Relaxed surfaces of CN2HfZr2 (Immm)

Miller indices refer to the conventional cell with roughly a = 3.3 Å, b = 9.8 Å, c = 4.6 Å. A slab's termination, or an adsorbate's site, needn't be the most stable one. Unless it was free, the lattice is the bulk crystal's, which may come from another functional.

A (001) slab (5 C, 5 Hf, 10 N and 10 Zr atoms), relaxed in r2SCAN:
30
Lattice="3.2564 0 0 0 9.8096 0 0 0 24.1984" pbc="T T F"
N 1.628 1.55 7.496
C 1.628 4.905 7.474
N 1.628 8.259 7.496
Hf 0 0 7.621
Zr 0 3.289 7.594
Zr 0 6.52 7.594
C 0 0 9.783
Zr 1.628 1.622 9.832
N 0 3.321 9.771
Hf 1.628 4.905 9.811
N 0 6.489 9.771
Zr 1.628 8.188 9.832
Hf 0 0 12.099
N 1.628 1.578 12.099
Zr 0 3.299 12.099
C 1.628 4.905 12.099
Zr 0 6.51 12.099
N 1.628 8.232 12.099
C 0 0 14.415
Zr 1.628 1.622 14.367
N 0 3.321 14.428
Hf 1.628 4.905 14.387
N 0 6.489 14.428
Zr 1.628 8.188 14.367
Hf 0 0 16.577
Zr 0 3.289 16.605
Zr 0 6.52 16.605
N 1.628 1.55 16.702
C 1.628 4.905 16.725
N 1.628 8.259 16.702

A (130) slab (5 C, 5 Hf, 10 N and 10 Zr atoms), relaxed in r2SCAN:
30
Lattice="4.5992 0 0 -2.2996 6.9222 0 0 0 24.3013" pbc="T T F"
C 0 2.32 7.478
N 2.3 4.574 7.534
Zr 0 0.018 7.63
N 2.3 0.025 7.588
Hf 2.3 2.319 7.65
Zr 0 4.584 7.655
C 0 0.005 9.821
N 2.3 2.279 9.787
N 0 4.651 9.848
Hf 2.3 0.003 9.867
Zr 0 2.297 9.859
Zr 2.3 4.641 9.875
N 0 6.899 12.115
Zr 2.3 6.917 12.12
N 0 2.349 12.186
Zr 2.3 2.332 12.181
Hf 0 4.624 12.151
C 2.3 4.624 12.151
Zr 2.3 0.03 14.443
Hf 0 2.324 14.434
Zr 2.3 4.608 14.427
N 0 0.047 14.515
C 2.3 2.321 14.48
N 0 4.597 14.453
Zr 0 4.665 16.647
Hf 0 0.007 16.651
N 0 2.302 16.713
Zr 2.3 2.308 16.671
C 2.3 0.006 16.823
N 2.3 4.674 16.768

A (150) slab (7 C, 7 Hf, 14 N and 14 Zr atoms), relaxed in r2SCAN:
42
Lattice="4.5992 0 0 -2.2996 9.5044 0 0 0 26.1503" pbc="T T F"
Zr -0.001 6.346 7.537
N 2.299 6.343 7.542
C -0.001 8.409 8.035
Hf 2.299 8.408 8.209
N -0.001 1.093 8.601
Zr 2.299 1.069 8.757
Zr -0.001 3.252 9.234
N 2.3 3.29 9.219
Hf 2.299 5.481 9.548
C 0 5.565 9.604
N 2.299 7.789 10.233
Zr -0.001 7.768 10.306
Zr 0 0.558 10.911
N 2.299 0.585 10.875
C -0.001 2.801 11.384
Hf 2.299 2.834 11.459
Zr 0 5.047 11.863
N 2.299 4.998 11.888
Zr 2.3 7.243 12.517
N 0 7.278 12.558
C 0 0 13.075
Hf 2.3 0 13.075
N 2.3 2.227 13.592
Zr 0 2.262 13.633
N 0 4.506 14.262
Zr 2.3 4.458 14.287
Hf 0 6.671 14.691
C 2.3 6.704 14.766
Zr 2.3 8.946 15.239
N 0 8.919 15.275
Zr 2.3 1.737 15.844
N 0.001 1.715 15.918
C 2.3 3.939 16.546
Hf 0 4.023 16.603
N 0 6.214 16.931
Zr 2.3 6.252 16.916
Zr 0 8.435 17.393
N 2.301 8.411 17.549
Hf 0.001 1.096 17.941
C 2.3 1.095 18.115
N 0.001 3.161 18.609
Zr 2.3 3.159 18.614
